Relaxed structures from a DFT study of Ir(CH3C(O)CC(CH3)O)(acac)2 adsorbed on Ir(211)

They can include metastable forms and reference structures, such as a clean host or a free molecule. Learned potentials proposed many of the starting structures, and made any amorphous part.

A slab (C15H20Ir121O6), relaxed in rev-vdW-DF2 with the first 60 atoms held:
162
Lattice="13.643 0 0 -2.7286 13.3674 0 0 0 25" pbc="T T F"
Ir 6.822 0 6
Ir -0.273 1.337 6
Ir 6.276 2.674 6
Ir -0.819 4.01 6
Ir 5.73 5.347 6
Ir -1.364 6.684 6
Ir 5.184 8.02 6
Ir -1.91 9.357 6
Ir 4.639 10.694 6
Ir -2.456 12.031 6
Ir 2.183 0.446 6.788
Ir 8.732 1.782 6.788
Ir 1.637 3.119 6.788
Ir 8.186 4.456 6.788
Ir 1.091 5.792 6.788
Ir 7.64 7.129 6.788
Ir 0.546 8.466 6.788
Ir 7.094 9.803 6.788
Ir 0 11.139 6.788
Ir 6.549 12.476 6.788
Ir 11.187 0.891 7.575
Ir 4.093 2.228 7.575
Ir 10.642 3.565 7.575
Ir 3.547 4.901 7.575
Ir 10.096 6.238 7.575
Ir 3.002 7.575 7.575
Ir 9.55 8.912 7.575
Ir 2.456 10.248 7.575
Ir 9.004 11.585 7.575
Ir 1.91 12.922 7.575
Ir 0 0 8.363
Ir 6.549 1.337 8.363
Ir -0.546 2.674 8.363
Ir 6.003 4.01 8.363
Ir -1.091 5.347 8.363
Ir 5.457 6.684 8.363
Ir -1.637 8.02 8.363
Ir 4.912 9.357 8.363
Ir -2.183 10.694 8.363
Ir 4.366 12.031 8.363
Ir 9.004 0.446 9.151
Ir 1.91 1.782 9.151
Ir 8.459 3.119 9.151
Ir 1.364 4.456 9.151
Ir 7.913 5.792 9.151
Ir 0.819 7.129 9.151
Ir 7.367 8.466 9.151
Ir 0.273 9.803 9.151
Ir 6.822 11.139 9.151
Ir -0.273 12.476 9.151
Ir 4.366 0.891 9.938
Ir 10.914 2.228 9.938
Ir 3.82 3.565 9.938
Ir 10.369 4.901 9.938
Ir 3.274 6.238 9.938
Ir 9.823 7.575 9.938
Ir 2.729 8.912 9.938
Ir 9.277 10.248 9.938
Ir 2.183 11.585 9.938
Ir 8.732 12.922 9.938
Ir 13.34 1.331 10.716
Ir 6.245 2.669 10.735
Ir 12.794 4.004 10.727
Ir 5.705 5.336 10.725
Ir 12.248 6.681 10.713
Ir 5.157 8.016 10.72
Ir 11.709 9.352 10.708
Ir 4.618 10.691 10.72
Ir 11.16 12.032 10.714
Ir 4.074 13.362 10.717
Ir 7.605 7.124 11.446
Ir 0.509 8.458 11.448
Ir 2.149 0.447 11.479
Ir 8.708 1.778 11.46
Ir 1.598 3.1 11.48
Ir 8.156 4.446 11.46
Ir 1.06 5.781 11.45
Ir 7.062 9.798 11.455
Ir -0.027 11.138 11.451
Ir 6.529 12.477 11.456
Ir 2.462 10.255 12.25
Ir 11.197 0.908 12.308
Ir 4.081 2.224 12.295
Ir 10.646 3.575 12.326
Ir 3.556 4.885 12.276
Ir 10.089 6.241 12.274
Ir 3.002 7.567 12.252
Ir 9.548 8.946 12.285
Ir 9.009 11.583 12.299
Ir 1.928 12.929 12.268
Ir 0.012 0.012 13.111
Ir 6.564 1.332 13.131
Ir 13.094 2.674 13.111
Ir 12.541 5.358 13.119
Ir 5.434 6.673 13.142
Ir -1.638 8.026 13.12
Ir -2.162 10.7 13.098
Ir 4.38 12.031 13.145
Ir 5.972 3.999 13.179
Ir 4.901 9.358 13.16
Ir 9.001 0.452 13.793
Ir 8.428 3.1 13.781
Ir 1.317 4.5 13.76
Ir 7.85 5.797 13.761
Ir 0.791 7.132 13.781
Ir 7.306 8.448 13.761
Ir 0.257 9.789 13.772
Ir 6.788 11.122 13.774
Ir -0.274 12.449 13.768
Ir 1.901 1.729 13.896
Ir 4.38 0.841 14.521
Ir 3.17 6.235 14.505
Ir 9.689 7.581 14.464
Ir 2.631 8.885 14.496
Ir 2.112 11.519 14.49
Ir 8.643 12.89 14.546
Ir 10.855 2.217 14.591
Ir 3.649 3.548 14.599
Ir 10.255 4.96 14.585
Ir 9.284 10.231 14.561
C 2.22 2.414 15.897
H -1.492 11.635 16.238
H -1.072 7.016 16.265
C 10.049 11.139 16.406
O 3.919 0.84 16.494
O -0.042 2.301 16.522
C 1.004 3.019 16.528
H -1.823 9.895 16.464
C 9.579 12.556 16.453
H 10.396 13.292 16.474
H 0.845 5.153 16.649
C 11.144 5.424 16.578
H 10.913 7.587 16.621
O 9.181 10.154 16.62
H 7.073 4.454 16.679
C 9.713 5.175 16.704
C -2.144 10.906 16.745
C 2.927 1.579 16.835
O 12.071 4.493 16.79
H 9.087 6.067 16.805
C 11.667 6.811 16.856
Ir 11.618 2.599 16.969
H 7.044 11.321 17.078
C 9.093 3.986 17.213
C 1.139 4.305 17.286
C 8.451 12.941 17.274
O 9.703 2.894 17.458
C 7.628 4.015 17.524
O 11.008 0.789 17.63
H 2.194 4.46 17.556
H 7.26 3 17.718
H -2.019 11.033 17.838
H 11.912 6.888 17.931
C 7.459 11.976 17.855
H 0.483 4.312 18.167
H 1.559 0.925 18.348
C 2.526 1.451 18.279
H 6.658 12.546 18.34
H 7.445 4.65 18.407
H 7.949 11.318 18.59
H 3.284 0.873 18.82
H 2.398 2.431 18.76

A slab (C15H20Ir121O6), relaxed in rev-vdW-DF2 with the first 60 atoms held:
162
Lattice="13.643 0 0 -2.7286 13.3674 0 0 0 25" pbc="T T F"
Ir 6.822 0 6
Ir -0.273 1.337 6
Ir 6.276 2.674 6
Ir -0.819 4.01 6
Ir 5.73 5.347 6
Ir -1.364 6.684 6
Ir 5.184 8.02 6
Ir -1.91 9.357 6
Ir 4.639 10.694 6
Ir -2.456 12.031 6
Ir 2.183 0.446 6.788
Ir 8.732 1.782 6.788
Ir 1.637 3.119 6.788
Ir 8.186 4.456 6.788
Ir 1.091 5.792 6.788
Ir 7.64 7.129 6.788
Ir 0.546 8.466 6.788
Ir 7.094 9.803 6.788
Ir 0 11.139 6.788
Ir 6.549 12.476 6.788
Ir 11.187 0.891 7.575
Ir 4.093 2.228 7.575
Ir 10.642 3.565 7.575
Ir 3.547 4.901 7.575
Ir 10.096 6.238 7.575
Ir 3.002 7.575 7.575
Ir 9.55 8.912 7.575
Ir 2.456 10.248 7.575
Ir 9.004 11.585 7.575
Ir 1.91 12.922 7.575
Ir 0 0 8.363
Ir 6.549 1.337 8.363
Ir -0.546 2.674 8.363
Ir 6.003 4.01 8.363
Ir -1.091 5.347 8.363
Ir 5.457 6.684 8.363
Ir -1.637 8.02 8.363
Ir 4.912 9.357 8.363
Ir -2.183 10.694 8.363
Ir 4.366 12.031 8.363
Ir 9.004 0.446 9.151
Ir 1.91 1.782 9.151
Ir 8.459 3.119 9.151
Ir 1.364 4.456 9.151
Ir 7.913 5.792 9.151
Ir 0.819 7.129 9.151
Ir 7.367 8.466 9.151
Ir 0.273 9.803 9.151
Ir 6.822 11.139 9.151
Ir -0.273 12.476 9.151
Ir 4.366 0.891 9.938
Ir 10.914 2.228 9.938
Ir 3.82 3.565 9.938
Ir 10.369 4.901 9.938
Ir 3.274 6.238 9.938
Ir 9.823 7.575 9.938
Ir 2.729 8.912 9.938
Ir 9.277 10.248 9.938
Ir 2.183 11.585 9.938
Ir 8.732 12.922 9.938
Ir 13.347 1.329 10.712
Ir 6.255 2.67 10.72
Ir 12.797 4.006 10.702
Ir 5.705 5.345 10.719
Ir 12.257 6.679 10.713
Ir 5.161 8.014 10.719
Ir 11.698 9.357 10.717
Ir 4.615 10.69 10.721
Ir 11.166 12.024 10.71
Ir 4.065 13.359 10.725
Ir 2.149 0.455 11.491
Ir 8.7 1.761 11.488
Ir 1.605 3.114 11.471
Ir 8.154 4.445 11.457
Ir 1.065 5.77 11.483
Ir 7.615 7.12 11.459
Ir 0.502 8.461 11.455
Ir 7.069 9.796 11.457
Ir -0.032 11.14 11.457
Ir 6.509 12.481 11.489
Ir 11.186 0.898 12.26
Ir 4.109 2.223 12.257
Ir 10.629 3.583 12.255
Ir 3.555 4.88 12.286
Ir 10.108 6.222 12.289
Ir 3.019 7.566 12.263
Ir 9.563 8.89 12.299
Ir 2.457 10.26 12.261
Ir 9.008 11.593 12.264
Ir 1.911 12.958 12.303
Ir 6.544 1.346 13.116
Ir 13.078 2.683 13.061
Ir -1.085 5.355 13.089
Ir 5.462 6.684 13.139
Ir 11.993 8.024 13.123
Ir 4.921 9.351 13.142
Ir 11.456 10.692 13.137
Ir 4.353 12.022 13.138
Ir -2.726 13.363 13.113
Ir 6.016 4.01 13.156
Ir 1.845 1.808 13.802
Ir 8.455 3.13 13.778
Ir 1.328 4.436 13.837
Ir 7.882 5.783 13.775
Ir 0.809 7.14 13.767
Ir 7.377 8.45 13.789
Ir 0.25 9.796 13.781
Ir 6.799 11.118 13.775
Ir -0.302 12.455 13.78
Ir 8.97 0.426 13.87
Ir 10.819 2.209 14.537
Ir 3.799 3.607 14.542
Ir 3.172 6.272 14.5
Ir 2.63 8.903 14.502
Ir 9.18 10.252 14.509
Ir 2.078 11.546 14.506
Ir 8.711 12.88 14.537
Ir 4.24 0.851 14.59
Ir 10.389 4.863 14.592
Ir 9.746 7.563 14.589
O 8.7 0.299 16.011
H -0.961 7.548 16.039
C 10.991 0.866 16.115
O 12.927 2.076 16.194
Ir 1.115 3.002 16.317
C 4.312 2.274 16.436
C 11.387 4.929 16.525
O 10.1 7.033 16.501
C 12.335 1.016 16.646
C 3.93 3.704 16.644
O 0.158 4.814 16.609
C -0.911 5.497 16.642
C 10.129 5.673 16.601
C 9.757 0.431 16.717
C 3.413 1.146 16.66
O 2.076 1.301 16.692
H 5.372 2.093 16.653
H 5.961 4.401 16.799
H 11.344 3.899 16.897
C -0.715 6.952 16.937
O 2.675 4.04 16.989
H 8.026 5.491 16.989
H 4.719 5.653 17.078
H 0.333 7.129 17.206
H -2.42 13.096 17.164
H 8.958 4.006 17.349
C 4.981 4.599 17.254
H 0.561 12.478 17.346
C 8.973 5.104 17.39
H 2.204 13.176 17.441
C 3.863 0.022 17.567
C 13.02 0.106 17.611
H -1.402 7.296 17.724
H 9.653 12.627 17.89
C 9.624 0.135 18.182
H 5.04 4.425 18.343
H 9.062 5.43 18.441
H 7.208 12.461 18.365
H 8.576 0.23 18.489
H 13.31 0.677 18.511
H 3.674 0.308 18.618
H 10.263 0.792 18.788

A slab (C15H20Ir121O6), relaxed in rev-vdW-DF2 with the first 60 atoms held:
162
Lattice="13.643 0 0 -2.7286 13.3674 0 0 0 25" pbc="T T F"
Ir 6.822 0 6
Ir -0.273 1.337 6
Ir 6.276 2.674 6
Ir -0.819 4.01 6
Ir 5.73 5.347 6
Ir -1.364 6.684 6
Ir 5.184 8.02 6
Ir -1.91 9.357 6
Ir 4.639 10.694 6
Ir -2.456 12.031 6
Ir 2.183 0.446 6.788
Ir 8.732 1.782 6.788
Ir 1.637 3.119 6.788
Ir 8.186 4.456 6.788
Ir 1.091 5.792 6.788
Ir 7.64 7.129 6.788
Ir 0.546 8.466 6.788
Ir 7.094 9.803 6.788
Ir 0 11.139 6.788
Ir 6.549 12.476 6.788
Ir 11.187 0.891 7.575
Ir 4.093 2.228 7.575
Ir 10.642 3.565 7.575
Ir 3.547 4.901 7.575
Ir 10.096 6.238 7.575
Ir 3.002 7.575 7.575
Ir 9.55 8.912 7.575
Ir 2.456 10.248 7.575
Ir 9.004 11.585 7.575
Ir 1.91 12.922 7.575
Ir 0 0 8.363
Ir 6.549 1.337 8.363
Ir -0.546 2.674 8.363
Ir 6.003 4.01 8.363
Ir -1.091 5.347 8.363
Ir 5.457 6.684 8.363
Ir -1.637 8.02 8.363
Ir 4.912 9.357 8.363
Ir -2.183 10.694 8.363
Ir 4.366 12.031 8.363
Ir 9.004 0.446 9.151
Ir 1.91 1.782 9.151
Ir 8.459 3.119 9.151
Ir 1.364 4.456 9.151
Ir 7.913 5.792 9.151
Ir 0.819 7.129 9.151
Ir 7.367 8.466 9.151
Ir 0.273 9.803 9.151
Ir 6.822 11.139 9.151
Ir -0.273 12.476 9.151
Ir 4.366 0.891 9.938
Ir 10.914 2.228 9.938
Ir 3.82 3.565 9.938
Ir 10.369 4.901 9.938
Ir 3.274 6.238 9.938
Ir 9.823 7.575 9.938
Ir 2.729 8.912 9.938
Ir 9.277 10.248 9.938
Ir 2.183 11.585 9.938
Ir 8.732 12.922 9.938
Ir 13.343 1.331 10.717
Ir 6.247 2.668 10.716
Ir 12.796 4.008 10.714
Ir 5.701 5.349 10.717
Ir 12.253 6.679 10.714
Ir 5.16 8.017 10.719
Ir 11.708 9.351 10.717
Ir 4.618 10.688 10.715
Ir 11.161 12.023 10.72
Ir 4.063 13.358 10.722
Ir 1.059 5.783 11.449
Ir 2.152 0.429 11.474
Ir 8.694 1.775 11.452
Ir 1.606 3.108 11.457
Ir 8.147 4.448 11.456
Ir 7.606 7.128 11.456
Ir 0.514 8.459 11.457
Ir 7.065 9.8 11.457
Ir -0.036 11.146 11.494
Ir 6.521 12.47 11.454
Ir 11.192 0.87 12.281
Ir 4.105 2.208 12.28
Ir 10.646 3.555 12.256
Ir 3.56 4.886 12.275
Ir 10.099 6.25 12.255
Ir 3.006 7.588 12.281
Ir 9.557 8.941 12.293
Ir 2.468 10.252 12.258
Ir 9.004 11.594 12.298
Ir 1.926 12.9 12.305
Ir 13.639 0.002 13.106
Ir 6.544 1.329 13.12
Ir 13.095 2.674 13.128
Ir 6.003 4.014 13.111
Ir 12.537 5.341 13.138
Ir 5.461 6.687 13.146
Ir 11.998 8.013 13.139
Ir 4.921 9.358 13.145
Ir -2.184 10.698 13.123
Ir 4.379 12.034 13.133
Ir 8.976 0.45 13.772
Ir 1.865 1.787 13.763
Ir 8.434 3.123 13.774
Ir 1.326 4.458 13.775
Ir 7.889 5.788 13.777
Ir 0.782 7.107 13.776
Ir 7.372 8.477 13.786
Ir 0.24 9.766 13.761
Ir 6.782 11.13 13.768
Ir -0.286 12.486 13.842
Ir 10.795 2.242 14.491
Ir 10.262 4.884 14.497
Ir 3.164 6.206 14.5
Ir 9.735 7.521 14.506
Ir 2.651 8.842 14.5
Ir 4.284 0.915 14.601
Ir 3.724 3.577 14.559
Ir 9.234 10.219 14.571
Ir 2.132 11.558 14.568
Ir 8.628 12.95 14.61
C 4.627 2.405 16.052
H 0.431 2.278 16.153
O 6.926 1.908 16.255
C 6.041 2.741 16.445
C 1.904 10.563 16.511
O 9.507 10.778 16.485
O -2.172 12.959 16.496
Ir -0.148 13.114 16.521
C 8.694 11.836 16.643
C 13.221 0.377 16.666
H 5.78 4.895 16.684
H 2.601 9.725 16.715
H 4.524 11.174 16.666
C 2.502 11.906 16.677
H 4.357 12.958 16.735
C 9.143 13.21 16.704
C 0.518 10.266 16.804
H 6.897 10.66 16.789
O -0.407 11.143 16.763
C -0.25 1.842 16.902
H 12.432 2.374 16.858
H 7.455 4.272 16.86
C 3.561 2.54 17.017
H 0.778 8.127 16.953
H -0.924 8.699 17.018
O 2.619 1.658 17.128
C 6.396 4.072 17.072
C 3.944 12.003 17.09
O 1.764 12.951 17.092
H 11.146 0.523 17.16
C 0.109 8.918 17.316
C 7.367 11.519 17.287
H 6.685 12.377 17.257
H 3.887 4.572 17.725
H 0.217 1.99 17.89
C 3.467 3.621 18.062
H 6.271 4.013 18.165
H 4.013 11.976 18.192
H 2.409 3.764 18.319
H 7.555 11.243 18.34
H 0.154 8.942 18.42
H 3.993 3.296 18.976

A slab (C15H20Ir121O6), relaxed in rev-vdW-DF2 with the first 60 atoms held:
162
Lattice="13.643 0 0 -2.7286 13.3674 0 0 0 25" pbc="T T F"
Ir 6.822 0 6
Ir -0.273 1.337 6
Ir 6.276 2.674 6
Ir -0.819 4.01 6
Ir 5.73 5.347 6
Ir -1.364 6.684 6
Ir 5.184 8.02 6
Ir -1.91 9.357 6
Ir 4.639 10.694 6
Ir -2.456 12.031 6
Ir 2.183 0.446 6.788
Ir 8.732 1.782 6.788
Ir 1.637 3.119 6.788
Ir 8.186 4.456 6.788
Ir 1.091 5.792 6.788
Ir 7.64 7.129 6.788
Ir 0.546 8.466 6.788
Ir 7.094 9.803 6.788
Ir 0 11.139 6.788
Ir 6.549 12.476 6.788
Ir 11.187 0.891 7.575
Ir 4.093 2.228 7.575
Ir 10.642 3.565 7.575
Ir 3.547 4.901 7.575
Ir 10.096 6.238 7.575
Ir 3.002 7.575 7.575
Ir 9.55 8.912 7.575
Ir 2.456 10.248 7.575
Ir 9.004 11.585 7.575
Ir 1.91 12.922 7.575
Ir 0 0 8.363
Ir 6.549 1.337 8.363
Ir -0.546 2.674 8.363
Ir 6.003 4.01 8.363
Ir -1.091 5.347 8.363
Ir 5.457 6.684 8.363
Ir -1.637 8.02 8.363
Ir 4.912 9.357 8.363
Ir -2.183 10.694 8.363
Ir 4.366 12.031 8.363
Ir 9.004 0.446 9.151
Ir 1.91 1.782 9.151
Ir 8.459 3.119 9.151
Ir 1.364 4.456 9.151
Ir 7.913 5.792 9.151
Ir 0.819 7.129 9.151
Ir 7.367 8.466 9.151
Ir 0.273 9.803 9.151
Ir 6.822 11.139 9.151
Ir -0.273 12.476 9.151
Ir 4.366 0.891 9.938
Ir 10.914 2.228 9.938
Ir 3.82 3.565 9.938
Ir 10.369 4.901 9.938
Ir 3.274 6.238 9.938
Ir 9.823 7.575 9.938
Ir 2.729 8.912 9.938
Ir 9.277 10.248 9.938
Ir 2.183 11.585 9.938
Ir 8.732 12.922 9.938
Ir 13.344 1.333 10.712
Ir 6.256 2.668 10.709
Ir 12.8 4.014 10.714
Ir 5.701 5.345 10.714
Ir 12.253 6.683 10.712
Ir 5.151 8.009 10.72
Ir 11.714 9.354 10.711
Ir 4.609 10.688 10.718
Ir 11.164 12.026 10.718
Ir 4.068 13.358 10.713
Ir 2.158 0.444 11.463
Ir 8.695 1.783 11.473
Ir 1.603 3.107 11.48
Ir 8.154 4.44 11.477
Ir 1.064 5.787 11.457
Ir 7.604 7.123 11.457
Ir 0.517 8.461 11.456
Ir 7.053 9.792 11.459
Ir -0.028 11.153 11.482
Ir 6.518 12.464 11.453
Ir 11.187 0.893 12.259
Ir 4.093 2.223 12.259
Ir 10.619 3.546 12.3
Ir 3.544 4.884 12.278
Ir 10.107 6.232 12.259
Ir 3.006 7.592 12.303
Ir 9.562 8.917 12.259
Ir 2.457 10.252 12.287
Ir 9.017 11.585 12.265
Ir 1.913 12.918 12.314
Ir 13.625 0.006 13.107
Ir 6.546 1.308 13.063
Ir -0.549 2.69 13.104
Ir 5.99 4.03 13.058
Ir 12.537 5.36 13.129
Ir 5.454 6.687 13.147
Ir 12.001 8.019 13.14
Ir 4.905 9.351 13.126
Ir 11.455 10.685 13.134
Ir 4.38 12.02 13.125
Ir 8.99 0.432 13.771
Ir 1.872 1.774 13.787
Ir 1.32 4.462 13.768
Ir 7.896 5.799 13.777
Ir 0.814 7.12 13.79
Ir 7.347 8.456 13.781
Ir 0.23 9.788 13.759
Ir 6.807 11.13 13.788
Ir -0.327 12.518 13.805
Ir 8.405 3.102 13.868
Ir 10.27 4.918 14.512
Ir 3.177 6.178 14.518
Ir 9.725 7.553 14.505
Ir 9.185 10.2 14.505
Ir 8.611 12.907 14.542
Ir 4.42 0.899 14.568
Ir 10.886 2.2 14.563
Ir 3.816 3.6 14.613
Ir 2.636 8.885 14.576
Ir 2.101 11.572 14.572
C 5.105 2.534 15.799
O 7.548 2.87 15.816
Ir 1.446 0.442 16.178
H -0.351 4.668 16.327
O 3.372 1.162 16.418
C 11.929 1.652 16.434
C 6.439 2.622 16.368
H -0.058 9.09 16.444
H 4.988 10.96 16.364
C 12.107 0.157 16.457
O 0.635 2.27 16.456
C 3.837 2.517 16.508
O 2.811 9.454 16.501
C 2.848 10.81 16.532
O 10.62 12.974 16.483
C 13.034 2.561 16.591
C 1.642 11.614 16.675
O -0.729 11.91 16.77
C 0.282 11.148 16.893
H 4.193 12.476 16.877
H 11.065 1.974 17.041
C 12.801 3.977 17.032
C 4.173 11.381 16.972
H 1.791 12.65 16.997
H 11.732 4.223 17.081
C -0.032 9.752 17.332
H 8.555 11.739 17.382
H 7.429 13.129 17.357
C 8.479 12.83 17.483
C 3.409 3.252 17.741
H 2.333 3.464 17.706
H 3.948 4.207 17.815
H -1.029 9.734 17.79
C 6.539 2.334 17.85
H -0.377 4.123 18.021
H 0.741 9.352 18
H 4.347 11.1 18.026
H 5.882 1.5 18.136
H 7.579 2.108 18.113
H 6.216 3.22 18.42
H 8.816 13.114 18.497
H 3.613 2.646 18.642
